Relaxed point defects in Os (Fm-3m)

Each is one defect in a periodic cell, named by the atoms that it adds and removes. Nearby atoms may have rearranged, and its site needn't be the most stable one. Unless it was free, the lattice is the bulk crystal's, which may come from another functional.

One Os vacancy (Os47), relaxed in r2SCAN:
47
Lattice="-3.8322 7.6644 3.8322 7.6644 -3.8322 3.8322 1.9161 7.6644 -5.7483" pbc="T T T"
Os 1.914 5.744 -3.827
Os 1.915 9.587 -3.823
Os 1.919 7.661 -1.951
Os 5.784 3.83 -1.918
Os 1.923 3.856 -1.947
Os 3.828 5.743 -1.919
Os 7.652 5.758 -1.914
Os 5.749 7.663 -1.915
Os -0.008 9.578 -1.919
Os 1.921 1.922 0.002
Os 5.76 1.911 0.008
Os 0 3.805 0.002
Os 3.798 3.806 0.005
Os 7.651 3.832 0.014
Os 1.919 5.757 0.012
Os 5.753 5.751 0.009
Os -0.024 7.665 0.034
Os 3.82 7.661 0.007
Os -1.91 9.579 0.004
Os 1.919 9.573 0.006
Os -0.001 11.503 0.005
Os 3.832 -1.916 1.916
Os 1.926 0 1.927
Os 5.749 -0.007 1.911
Os 3.829 1.923 1.91
Os 7.659 1.918 1.912
Os -1.916 3.832 1.916
Os 1.929 3.835 1.91
Os 5.772 3.832 1.882
Os -0.005 5.746 1.907
Os 3.829 5.739 1.904
Os -1.903 7.665 1.902
Os 1.951 7.69 1.911
Os 5.749 7.691 1.914
Os -0.012 9.586 1.909
Os 3.827 9.575 1.914
Os 1.916 1.916 3.832
Os 5.756 1.919 3.835
Os 0 3.833 3.831
Os -1.904 5.738 3.83
Os 1.92 5.753 3.835
Os -0.036 7.667 3.834
Os 3.829 3.835 3.867
Os 3.825 7.64 3.863
Os 3.833 1.909 5.739
Os 1.906 3.832 5.737
Os 3.834 5.752 5.743
